Relaxed structures from a DFT study of one W atom on free-standing monolayer 1H-MoS2 with one S vacancy in the upper face, at 6% biaxial tension

They can include metastable forms and reference structures, such as a clean host or a free molecule. Learned potentials proposed many of the starting structures, and made any amorphous part.

A slab (Mo27S53W, net moment 2 μB), relaxed in r2SCAN+rVV10:
81
Lattice="15.1323 8.7367 0 -15.1323 8.7367 0 0 0 17" pbc="T T F"
S -1.771 3.626 6.707
S 1.409 2.812 6.95
S 0.016 6.145 7.035
S 5.001 2.89 7.076
S 3.332 5.847 7.073
S 6.705 5.82 7.085
S -6.738 5.857 7.138
S -3.447 6.067 7.088
S -11.683 8.672 7.057
S -8.409 8.735 7.128
S 5.054 8.737 7.11
S 8.434 8.735 7.125
S -5.082 8.812 7.144
S 1.701 8.823 7.135
S -1.705 8.862 7.146
S -6.766 11.646 7.11
S 3.42 11.613 7.136
S 6.74 11.642 7.129
S 10.057 11.657 7.104
S -1.716 14.432 7.138
S 1.792 14.397 7.082
S -5.083 14.535 7.096
S 5.074 14.533 7.136
S -3.381 11.659 7.154
S 0.01 11.651 7.17
S 0.233 17.146 7.163
S 12.128 8.884 7.415
W -0.797 1.72 7.663
Mo -0.026 4.222 8.434
Mo 3.292 3.871 8.515
Mo -3.433 4.097 8.488
Mo -13.333 9.566 8.516
Mo -6.725 3.9 8.62
Mo 6.673 3.879 8.582
Mo -8.408 6.802 8.639
Mo 5.029 6.785 8.581
Mo 8.388 6.773 8.599
Mo -5.086 6.891 8.642
Mo -1.695 6.939 8.615
Mo 1.687 6.885 8.606
Mo -10.104 9.691 8.607
Mo -6.765 9.737 8.638
Mo 3.401 9.708 8.64
Mo 6.732 9.688 8.62
Mo -5.097 12.618 8.623
Mo 5.077 12.596 8.642
Mo 0.078 15.254 8.605
Mo 3.382 15.485 8.619
Mo 0.007 9.75 8.663
Mo 10.063 9.72 8.66
Mo -3.403 9.761 8.663
Mo 1.751 12.549 8.651
Mo -1.697 12.588 8.679
Mo -3.449 15.432 8.657
Mo 13.768 8.59 9.228
S -1.618 2.809 9.624
S 1.572 2.911 9.915
S 4.948 2.934 10.058
S -4.988 2.974 10.078
S -6.736 5.838 10.135
S 3.338 5.779 10.056
S 6.685 5.809 10.086
S -3.376 5.913 10.097
S -0.012 5.959 10.11
S -11.784 8.695 10.125
S 5.063 8.696 10.117
S 8.385 8.718 10.12
S -8.437 8.752 10.133
S 1.712 8.77 10.146
S 6.759 11.63 10.129
S -6.801 11.672 10.119
S -5.123 14.508 10.133
S 5.059 14.546 10.136
S -5.093 8.797 10.162
S -1.702 8.812 10.157
S 0.023 11.647 10.17
S 3.429 11.611 10.161
S -3.418 11.673 10.164
S 1.743 14.48 10.153
S -1.699 14.577 10.163
S 11.626 8.567 10.293

A slab (Mo27S53W, net moment 2 μB), relaxed in r2SCAN+rVV10:
81
Lattice="15.1323 8.7367 0 -15.1323 8.7367 0 0 0 17" pbc="T T F"
S -2.293 3.154 6.436
S 1.606 2.978 7.313
S 5.07 2.926 7.421
S -10.103 5.833 7.433
S -6.738 5.834 7.412
S 6.719 5.827 7.43
S -3.366 5.94 7.369
S -11.677 8.734 7.381
S -8.387 8.729 7.419
S 8.382 8.705 7.429
S -14.98 8.789 7.418
S -5.043 8.752 7.422
S -1.656 8.778 7.449
S 5.041 8.763 7.446
S -6.731 11.62 7.424
S -3.371 11.622 7.44
S 9.96 11.584 7.369
S 0.008 11.653 7.45
S 3.367 11.674 7.443
S 6.696 11.653 7.43
S -5.101 14.49 7.429
S -1.752 14.464 7.412
S 1.652 14.553 7.407
S 0.104 5.941 7.509
S 3.379 5.895 7.467
S 11.817 8.606 7.541
S 1.714 8.805 7.467
W -0.789 2.23 7.741
Mo -3.426 3.901 8.693
Mo -13.268 9.78 8.839
Mo 3.414 3.919 8.92
Mo -11.791 6.82 8.918
Mo -8.408 6.8 8.924
Mo -5.043 6.812 8.902
Mo -1.657 6.843 8.933
Mo 5.066 6.823 8.946
Mo 8.387 6.764 8.938
Mo -10.05 9.708 8.921
Mo -6.725 9.691 8.931
Mo -3.369 9.708 8.942
Mo 6.715 9.711 8.938
Mo 10.03 9.669 8.927
Mo -8.395 12.615 8.921
Mo -5.074 12.571 8.941
Mo -1.693 12.58 8.949
Mo 1.682 12.637 8.934
Mo 5.039 12.639 8.94
Mo 8.388 12.619 8.904
Mo -0.144 15.474 8.866
Mo 1.736 6.918 9.007
Mo 0.022 9.746 8.964
Mo 3.383 9.76 8.964
Mo -3.461 15.387 8.973
Mo 0.344 4.126 9.1
Mo 13.497 8.986 9.203
S -1.564 2.754 9.893
S -4.996 2.916 10.334
S -3.354 5.751 10.329
S 5.075 2.93 10.419
S -10.106 5.848 10.423
S -6.715 5.822 10.41
S 6.725 5.814 10.439
S -11.753 8.741 10.414
S -8.396 8.726 10.434
S -5.044 8.717 10.433
S 8.378 8.726 10.435
S -1.688 8.76 10.442
S -6.745 11.615 10.438
S 6.732 11.664 10.43
S 1.596 14.635 10.395
S 1.857 2.912 10.484
S 3.417 5.854 10.456
S 1.719 8.841 10.494
S 5.062 8.762 10.454
S -3.379 11.623 10.451
S 0.012 11.672 10.457
S 3.37 11.704 10.457
S -5.126 14.468 10.468
S -1.717 14.536 10.458
S 0.024 6.024 10.556
S 11.608 8.562 10.564

A slab (Mo27S53W), relaxed in r2SCAN+rVV10:
81
Lattice="15.1323 8.7367 0 -15.1323 8.7367 0 0 0 17" pbc="T T F"
S -2.213 2.546 6.634
S 11.318 8.486 7.029
S 1.889 3.079 7.149
S -3.328 5.827 7.118
S 9.885 11.596 7.12
S -6.727 5.825 7.177
S 6.7 5.814 7.218
S -10.067 5.852 7.223
S -8.34 8.725 7.208
S -5.014 8.704 7.18
S -1.64 8.734 7.204
S 8.198 8.682 7.181
S -11.629 8.794 7.239
S 1.71 8.813 7.237
S 4.998 8.784 7.226
S -6.704 11.588 7.204
S -3.384 11.584 7.184
S -9.964 11.665 7.238
S 0.006 11.657 7.215
S 3.369 11.681 7.212
S 6.658 11.665 7.197
S -5.164 14.441 7.202
S -1.788 14.47 7.157
S 1.734 14.57 7.182
S 0.16 5.926 7.293
S 3.431 5.955 7.263
W -0.267 2.083 7.797
Mo -3.467 3.827 8.478
Mo 12.779 9.551 8.459
Mo 9.852 9.618 8.649
Mo 3.56 4.013 8.742
Mo -11.719 6.829 8.723
Mo -8.362 6.801 8.709
Mo -5.006 6.759 8.655
Mo -1.628 6.8 8.694
Mo 8.328 6.757 8.713
Mo 5.079 6.864 8.748
Mo -6.674 9.659 8.71
Mo -3.349 9.669 8.692
Mo 0.016 9.737 8.724
Mo 6.641 9.733 8.721
Mo 3.36 9.777 8.743
Mo -5.063 12.531 8.707
Mo -8.332 12.612 8.726
Mo -1.743 12.566 8.69
Mo 1.708 12.638 8.709
Mo 5.037 12.647 8.718
Mo 8.351 12.616 8.671
Mo -0.066 15.257 8.672
Mo -3.519 15.43 8.667
Mo 2.096 1.266 8.756
Mo 1.764 6.949 8.799
Mo -9.949 9.708 8.752
Mo 0.475 4.166 8.909
S -0.064 0.151 9.259
S -1.569 2.863 9.741
S -3.334 5.7 10.097
S 10.068 11.624 10.092
S -10.056 5.845 10.21
S -6.681 5.808 10.181
S 6.733 5.817 10.242
S 11.478 8.609 10.201
S -8.307 8.705 10.243
S -4.993 8.664 10.192
S -1.679 8.726 10.197
S 8.271 8.71 10.217
S -6.685 11.586 10.228
S -3.374 11.582 10.208
S -9.94 11.677 10.243
S -0.013 11.679 10.2
S 3.366 11.708 10.236
S 6.706 11.682 10.216
S -5.122 14.473 10.198
S -1.788 14.493 10.189
S 1.703 14.57 10.211
S 3.468 5.942 10.275
S -11.61 8.718 10.288
S 5.022 8.801 10.254
S 1.699 8.868 10.277
S 2.068 3.085 10.366
S 0.049 6.048 10.358

A slab (Mo27S53W, net moment 2 μB), relaxed in r2SCAN+rVV10:
81
Lattice="15.1323 8.7367 0 -15.1323 8.7367 0 0 0 17" pbc="T T F"
S -1.72 3.115 6.937
S 11.575 8.668 6.938
S -5.085 2.935 7.02
S 1.693 2.978 7.025
S -10.027 5.789 7.04
S -6.713 5.837 7.038
S 6.71 5.813 7.049
S -3.386 5.903 7.027
S 0.003 5.879 7.046
S -11.627 8.677 6.991
S -8.34 8.733 7.037
S 5.031 8.712 7.047
S 8.327 8.716 7.027
S -5.029 8.759 7.047
S -1.68 8.755 7.049
S 0.01 11.627 7.048
S 3.399 11.592 7.037
S 6.721 11.631 7.038
S -10.065 11.65 7.048
S -5.09 14.53 7.046
S -1.733 14.518 7.025
S 1.803 14.467 6.992
S 3.373 5.828 7.053
S 1.686 8.729 7.054
S -6.717 11.648 7.054
S -3.361 11.637 7.053
S -0.027 0.015 7.269
Mo -2.029 1.171 8.332
Mo -6.737 3.889 8.53
Mo -0.025 3.949 8.526
Mo 3.386 3.897 8.545
Mo -3.406 3.969 8.504
Mo -11.69 6.749 8.53
Mo -8.371 6.791 8.544
Mo -5.044 6.827 8.547
Mo -1.689 6.829 8.548
Mo 8.374 6.784 8.548
Mo 11.699 6.782 8.526
Mo -10.006 9.694 8.529
Mo 6.698 9.691 8.547
Mo 9.991 9.701 8.504
Mo -13.226 9.751 8.486
Mo -1.683 12.592 8.545
Mo 1.734 12.555 8.529
Mo 5.065 12.59 8.544
Mo 0.074 15.315 8.487
Mo 1.687 6.801 8.556
Mo 5.041 6.787 8.559
Mo -6.698 9.711 8.555
Mo -3.358 9.714 8.559
Mo 0.006 9.702 8.552
Mo 3.373 9.681 8.555
Mo -8.399 12.616 8.552
Mo -5.047 12.611 8.556
W -0.152 0.088 9.599
S -5.068 2.925 10.004
S 1.663 2.914 10.03
S -1.721 2.972 9.985
S -10.041 5.796 10.043
S -6.713 5.823 10.044
S -0.009 5.85 10.047
S 10.061 5.818 10.047
S -3.378 5.862 10.044
S -11.679 8.701 10.029
S 8.366 8.73 10.044
S 11.697 8.74 9.985
S -10.068 11.639 10.042
S 0.018 11.636 10.042
S 6.732 11.638 10.044
S 1.757 14.5 10.029
S -1.693 14.575 10.031
S 3.365 5.818 10.06
S 6.717 5.813 10.059
S -8.36 8.729 10.053
S -5.032 8.749 10.063
S -1.676 8.748 10.059
S 1.683 8.73 10.058
S 5.039 8.719 10.063
S -6.719 11.65 10.058
S -3.357 11.649 10.06
S 3.392 11.612 10.053

A slab (Mo27S53W), relaxed in r2SCAN+rVV10:
81
Lattice="15.1323 8.7367 0 -15.1323 8.7367 0 0 0 17" pbc="T T F"
S -5.033 2.905 6.891
S -1.616 2.907 6.89
S -10.106 5.834 6.893
S -6.745 5.827 6.888
S -3.362 5.82 6.897
S 6.718 5.847 6.925
S 0.004 5.855 6.939
S 3.379 5.898 6.944
S -5.069 8.717 6.903
S -1.706 8.73 6.925
S 1.666 8.75 6.921
S 8.41 8.737 6.897
S 11.806 8.682 6.89
S -11.893 8.762 6.905
S -8.431 8.761 6.907
S 5.048 8.766 6.903
S -3.419 11.597 6.944
S -6.745 11.654 6.921
S 3.329 11.656 6.906
S 6.713 11.663 6.888
S -5.069 14.541 6.94
S 1.597 14.655 6.904
S 1.757 3.047 7.016
S 5.034 2.988 6.96
S -0.071 11.619 6.959
S -1.761 14.427 7.016
W -14.359 8.289 7.386
Mo -1.698 0.98 8.354
Mo -6.731 3.885 8.384
Mo -3.351 3.88 8.393
Mo 6.73 3.911 8.435
Mo -11.754 6.785 8.402
Mo -8.429 6.804 8.396
Mo -5.064 6.777 8.395
Mo -1.702 6.803 8.42
Mo 1.687 6.844 8.441
Mo 8.389 6.808 8.42
Mo 5.056 6.857 8.43
Mo -6.742 9.7 8.407
Mo -3.411 9.665 8.43
Mo -0.023 9.689 8.434
Mo 3.36 9.724 8.406
Mo 6.73 9.732 8.395
Mo 10.096 9.698 8.393
Mo -10.079 9.759 8.419
Mo -5.084 12.589 8.441
Mo 1.64 12.585 8.418
Mo 5.025 12.633 8.396
Mo 0.022 3.944 8.459
Mo 3.407 4.03 8.507
Mo -1.787 12.506 8.507
Mo -3.405 15.481 8.459
Mo 1.942 1.312 8.656
Mo -0.166 15.135 8.655
S -15.055 8.692 9.612
S -5.038 2.908 9.88
S -1.684 2.89 9.897
S -10.089 5.824 9.908
S -6.745 5.815 9.891
S -3.384 5.804 9.902
S 10.025 5.815 9.938
S -0.024 5.883 9.938
S 6.727 5.861 9.931
S -5.087 8.692 9.915
S -1.713 8.716 9.931
S 11.787 8.749 9.896
S -8.41 8.751 9.905
S 1.684 8.766 9.932
S 5.06 8.794 9.915
S 8.413 8.764 9.902
S -6.75 11.63 9.932
S 3.347 11.644 9.905
S 6.723 11.669 9.891
S 5.081 2.953 9.954
S 3.395 5.961 9.972
S -11.637 8.738 9.972
S -3.465 11.551 9.972
S -0.017 11.596 9.953
S 1.745 14.444 9.972
S 1.702 3.199 10.112
S -1.92 14.398 10.112

A slab (Mo27S53W), relaxed in r2SCAN+rVV10:
81
Lattice="15.1323 8.7367 0 -15.1323 8.7367 0 0 0 17" pbc="T T F"
S 1.894 2.679 6.932
S -0.074 6.179 6.881
S -11.437 8.528 6.873
S 11.51 8.619 6.875
S -1.745 2.943 6.969
S -6.687 5.794 6.992
S 3.32 5.777 7.012
S 6.673 5.798 6.997
S 10.011 5.797 6.993
S -3.396 5.883 7.003
S -8.264 8.676 6.976
S 4.999 8.702 6.994
S 8.3 8.697 6.977
S -5.016 8.756 6.993
S 1.679 8.804 7.002
S -1.726 8.893 6.983
S -10.015 11.591 7.001
S -6.72 11.635 6.992
S 3.393 11.63 6.986
S 6.735 11.599 6.99
S -3.393 11.703 6.984
S -0.002 11.694 6.994
S 10.059 11.653 6.996
S 1.77 14.496 6.957
S 5.147 14.466 6.988
S -1.733 14.561 6.971
S -15.108 8.724 7.208
Mo -12.901 9.51 8.431
Mo 12.963 9.635 8.43
Mo 0.058 15.367 8.406
W 0.065 2.124 8.481
Mo 3.434 3.821 8.49
Mo -3.406 3.924 8.501
Mo -0.27 4.551 8.507
Mo -8.327 6.744 8.495
Mo -5.043 6.815 8.504
Mo 4.99 6.766 8.502
Mo 8.335 6.771 8.494
Mo 11.666 6.786 8.489
Mo 1.633 6.878 8.503
Mo -1.76 7.003 8.502
Mo -9.912 9.603 8.482
Mo -6.67 9.695 8.499
Mo 3.364 9.723 8.499
Mo 6.675 9.666 8.496
Mo 9.958 9.669 8.478
Mo -3.384 9.794 8.501
Mo -0.018 9.786 8.497
Mo -8.391 12.592 8.499
Mo -5.077 12.622 8.498
Mo 1.726 12.607 8.49
Mo 5.087 12.56 8.496
Mo 8.403 12.593 8.497
Mo -1.713 12.651 8.488
Mo 3.5 15.44 8.486
S 1.853 2.599 10.019
S -1.701 2.843 10.005
S -6.693 5.792 10.007
S 3.32 5.768 9.987
S 6.677 5.799 10
S 10.016 5.806 9.998
S -3.392 5.877 10.004
S -11.484 8.556 10.044
S -8.281 8.678 10.008
S 5.003 8.705 10.005
S 8.315 8.7 10.002
S 11.558 8.661 10.04
S -5.019 8.759 10.01
S 1.678 8.809 9.998
S -1.724 8.899 10.017
S -10.023 11.585 9.984
S -6.721 11.636 10.007
S 3.386 11.639 10.005
S 6.735 11.598 10.004
S 10.061 11.639 9.988
S -3.385 11.712 10.008
S -0.002 11.708 9.989
S 1.726 14.541 9.975
S 5.138 14.475 9.999
S -1.672 14.601 9.96
S -0.078 6.182 10.127

A slab (Mo27S53W), relaxed in r2SCAN+rVV10:
81
Lattice="15.1323 8.7367 0 -15.1323 8.7367 0 0 0 17" pbc="T T F"
S 2.208 2.54 6.634
S -11.322 8.48 7.028
S -1.893 3.074 7.148
S 3.323 5.821 7.118
S -9.89 11.59 7.119
S -6.705 5.809 7.219
S 6.722 5.819 7.177
S 10.062 5.846 7.222
S -8.202 8.676 7.181
S 1.635 8.728 7.204
S 5.009 8.698 7.18
S 8.336 8.72 7.208
S -5.002 8.778 7.226
S -1.715 8.807 7.237
S 11.625 8.789 7.238
S 3.379 11.578 7.184
S 6.7 11.583 7.204
S -6.662 11.659 7.197
S -3.373 11.675 7.212
S -0.01 11.651 7.215
S 9.96 11.659 7.238
S 5.159 14.435 7.201
S 1.784 14.464 7.157
S -1.739 14.565 7.182
S -3.436 5.949 7.264
S -0.165 5.921 7.293
W 0.262 2.077 7.797
Mo 3.462 3.821 8.479
Mo -12.783 9.545 8.458
Mo -9.857 9.613 8.649
Mo -3.564 4.008 8.742
Mo -8.333 6.751 8.714
Mo 1.623 6.794 8.694
Mo 5.001 6.753 8.655
Mo 8.357 6.795 8.709
Mo 11.715 6.823 8.723
Mo -5.083 6.858 8.749
Mo -6.646 9.727 8.721
Mo -0.021 9.731 8.724
Mo 3.344 9.663 8.692
Mo 6.669 9.653 8.711
Mo -3.364 9.771 8.743
Mo 5.058 12.525 8.707
Mo -8.356 12.61 8.671
Mo -5.041 12.642 8.718
Mo -1.713 12.632 8.709
Mo 1.738 12.56 8.69
Mo 8.327 12.607 8.726
Mo 0.061 15.251 8.673
Mo 3.514 15.424 8.667
Mo -2.1 1.261 8.755
Mo -1.769 6.943 8.799
Mo 9.945 9.702 8.752
Mo -0.479 4.16 8.909
S 0.059 0.145 9.26
S 1.564 2.856 9.742
S 3.33 5.694 10.097
S -10.073 11.618 10.092
S -6.738 5.812 10.242
S 6.677 5.803 10.181
S 10.052 5.84 10.21
S -11.483 8.603 10.201
S -8.275 8.704 10.217
S 1.674 8.72 10.197
S 4.988 8.658 10.192
S 8.302 8.699 10.243
S 3.37 11.576 10.208
S 6.68 11.58 10.229
S -6.711 11.676 10.216
S -3.371 11.702 10.236
S 0.008 11.674 10.2
S 9.936 11.671 10.243
S 1.783 14.487 10.189
S 5.117 14.468 10.198
S -1.708 14.564 10.211
S -3.472 5.936 10.275
S 11.606 8.713 10.288
S -5.026 8.795 10.254
S -1.704 8.863 10.277
S -2.072 3.079 10.366
S -0.054 6.042 10.358

A slab (Mo27S53W, net moment 2 μB), relaxed in r2SCAN+rVV10:
81
Lattice="15.1323 8.7367 0 -15.1323 8.7367 0 0 0 17" pbc="T T F"
S -1.709 3.188 6.888
S 1.911 14.39 6.889
S -5.088 2.943 7.045
S -3.402 5.951 7.026
S 11.63 8.728 7.028
S 3.457 11.543 7.026
S 0.01 11.587 7.045
S -1.753 14.435 7.028
S 1.677 2.881 7.104
S -10.033 5.806 7.061
S 3.376 5.795 7.097
S 6.737 5.806 7.107
S -6.735 5.852 7.067
S 0.017 5.873 7.061
S -11.795 8.74 7.104
S 1.705 8.707 7.067
S 5.079 8.683 7.083
S 8.403 8.742 7.093
S -8.422 8.754 7.097
S -5.068 8.785 7.083
S -1.692 8.757 7.066
S -10.102 11.635 7.12
S -3.355 11.634 7.093
S 6.743 11.621 7.066
S -6.731 11.659 7.107
S -5.051 14.551 7.09
S -0.084 17.419 7.389
Mo -1.951 1.303 8.345
Mo 0.158 15.125 8.345
Mo -0.029 3.935 8.541
Mo -3.415 4.021 8.492
Mo 1.779 12.497 8.492
Mo 3.398 15.472 8.542
Mo -6.737 3.902 8.563
Mo 3.343 3.871 8.608
Mo -8.397 6.799 8.579
Mo -5.064 6.847 8.568
Mo -1.695 6.834 8.558
Mo 1.695 6.794 8.579
Mo 5.056 6.769 8.603
Mo 8.42 6.794 8.602
Mo -13.441 9.708 8.647
Mo -10.104 9.688 8.608
Mo -6.738 9.722 8.603
Mo -3.368 9.714 8.591
Mo 0.015 9.679 8.564
Mo 3.403 9.656 8.568
Mo 6.734 9.691 8.591
Mo 10.071 9.75 8.58
Mo -8.41 12.612 8.614
Mo -5.034 12.623 8.602
Mo -1.648 12.575 8.58
Mo 5.076 12.58 8.558
Mo -3.388 15.511 8.598
W -0.78 17.019 9.615
S -5.042 2.979 10.039
S -1.766 3.038 9.984
S 0.064 11.609 10.039
S 1.752 14.417 9.984
S 1.609 2.899 10.112
S -6.726 5.838 10.073
S -0.012 5.846 10.06
S 3.354 5.812 10.102
S 6.737 5.818 10.11
S -3.387 5.889 10.054
S -11.813 8.673 10.111
S -8.417 8.727 10.102
S -1.674 8.741 10.077
S 1.698 8.721 10.074
S 5.061 8.709 10.095
S -5.055 8.757 10.095
S 8.423 8.752 10.092
S 11.884 8.75 10.096
S -10.106 11.633 10.109
S -3.337 11.646 10.092
S 3.412 11.588 10.055
S 6.738 11.645 10.077
S -6.721 11.653 10.11
S 5.062 14.531 10.06
S -5.036 14.56 10.105
S -1.604 14.645 10.095

A slab (Mo27S53W, net moment 2 μB), relaxed in r2SCAN+rVV10:
81
Lattice="15.1323 8.7367 0 -15.1323 8.7367 0 0 0 17" pbc="T T F"
S -11.508 8.622 6.889
S 11.515 8.623 6.889
S -1.746 3.037 7.029
S 1.752 3.036 7.03
S -8.269 8.707 7.026
S 8.276 8.707 7.026
S -10.031 11.671 7.046
S 10.038 11.671 7.046
S -6.695 5.823 7.066
S -3.371 5.824 7.093
S 0.003 5.834 7.091
S 3.378 5.824 7.093
S 6.701 5.823 7.066
S -4.982 8.732 7.082
S -1.661 8.735 7.107
S 1.668 8.735 7.107
S 4.989 8.732 7.082
S -6.689 11.643 7.067
S 6.696 11.643 7.067
S -3.332 11.651 7.096
S 0.003 11.667 7.119
S 3.339 11.651 7.097
S -5.079 14.522 7.061
S 5.086 14.522 7.061
S -1.657 14.58 7.104
S 1.664 14.581 7.104
S 0.003 0.1 7.393
Mo -13.02 9.772 8.346
Mo 13.027 9.774 8.346
Mo -11.702 6.794 8.541
Mo 11.709 6.794 8.541
Mo -9.934 9.683 8.492
Mo 9.941 9.683 8.492
Mo -3.41 3.876 8.581
Mo 0.003 3.913 8.599
Mo 3.416 3.876 8.581
Mo -8.358 6.787 8.558
Mo -5.028 6.795 8.591
Mo -1.676 6.783 8.602
Mo 1.682 6.783 8.602
Mo 5.035 6.795 8.591
Mo 8.365 6.787 8.557
Mo -6.662 9.698 8.568
Mo -3.335 9.71 8.603
Mo 0.004 9.713 8.614
Mo 3.342 9.709 8.603
Mo 6.669 9.698 8.568
Mo -8.376 12.62 8.564
Mo -5.037 12.608 8.578
Mo -1.682 12.641 8.607
Mo 1.689 12.642 8.607
Mo 5.044 12.608 8.578
Mo 8.383 12.62 8.564
Mo 0.003 15.522 8.647
W 0.004 0.904 9.618
S -11.609 8.746 9.985
S 11.617 8.746 9.984
S -10.023 11.613 10.039
S 10.03 11.613 10.039
S -1.639 2.804 10.097
S 1.645 2.804 10.097
S -10.055 5.823 10.059
S -6.717 5.816 10.077
S -3.37 5.803 10.092
S 0.003 5.816 10.106
S 3.376 5.803 10.092
S 6.724 5.816 10.077
S 10.062 5.823 10.059
S -8.33 8.724 10.055
S -5.013 8.736 10.095
S -1.671 8.729 10.11
S 1.678 8.729 10.11
S 5.02 8.735 10.095
S 8.337 8.724 10.055
S -6.705 11.642 10.073
S 6.712 11.641 10.073
S -3.358 11.661 10.102
S 0.004 11.671 10.108
S 3.364 11.661 10.101
S -1.707 14.629 10.111
S 1.714 14.629 10.111

A slab (Mo27S53), relaxed in r2SCAN+rVV10:
80
Lattice="15.1323 8.7367 0 -15.1323 8.7367 0 0 0 17" pbc="T T F"
S -2.027 2.864 6.925
S 11.5 8.647 6.947
S -1.646 8.977 6.932
S 9.81 11.519 6.932
S 2.07 2.813 7.003
S -3.202 5.745 7.043
S -10.007 5.798 7.011
S -6.657 5.801 7.003
S 3.368 5.798 7.022
S 6.704 5.775 7.007
S -0.052 6.055 6.974
S -11.496 8.669 6.993
S -8.244 8.684 6.997
S -4.956 8.692 7.001
S 4.986 8.709 6.998
S 8.241 8.652 6.981
S 1.692 8.809 6.999
S -9.893 11.586 7.022
S -6.641 11.601 6.999
S 6.644 11.611 6.994
S -3.353 11.688 6.99
S 0.035 11.741 6.998
S 3.375 11.659 6.988
S -5.093 14.524 7
S -1.713 14.561 6.976
S 1.771 14.563 6.977
S 0.024 0.176 7.904
Mo 13.021 9.7 8.417
Mo -3.74 3.659 8.483
Mo 3.571 3.842 8.537
Mo -1.359 4.64 8.474
Mo 8.341 6.748 8.504
Mo -11.651 6.768 8.515
Mo -8.303 6.761 8.509
Mo -4.96 6.758 8.501
Mo 5.026 6.775 8.51
Mo 11.689 6.769 8.495
Mo 1.703 6.884 8.497
Mo -1.615 7.19 8.494
Mo -9.859 9.638 8.529
Mo 9.853 9.624 8.495
Mo -6.606 9.662 8.511
Mo 3.355 9.741 8.503
Mo 6.633 9.664 8.504
Mo -12.984 9.789 8.512
Mo -3.323 9.771 8.503
Mo 0.021 9.832 8.498
Mo -8.29 12.574 8.515
Mo -5.024 12.604 8.505
Mo 1.74 12.649 8.502
Mo 5.037 12.599 8.505
Mo 8.311 12.573 8.499
Mo -1.689 12.653 8.499
Mo 0.038 15.354 8.455
S -3.196 5.723 9.937
S -1.988 2.826 9.991
S -10.003 5.79 10.009
S -6.648 5.794 10.005
S 3.359 5.818 9.997
S 6.709 5.784 10.014
S -0.052 6.034 9.999
S -11.504 8.655 10.044
S -8.231 8.676 10.033
S -4.947 8.686 10.009
S 4.987 8.715 10.014
S 8.253 8.657 10.022
S 11.555 8.687 10.005
S 1.687 8.808 9.999
S -9.883 11.594 10.024
S -6.632 11.602 10.022
S 6.65 11.61 10.013
S -3.345 11.689 10.013
S 0.033 11.745 9.998
S 3.369 11.66 10.017
S -5.084 14.532 10.001
S -1.681 14.58 9.995
S 1.732 14.573 10.01
S 2.102 2.75 10.075
S -1.642 8.97 10.066
S 9.83 11.52 10.053
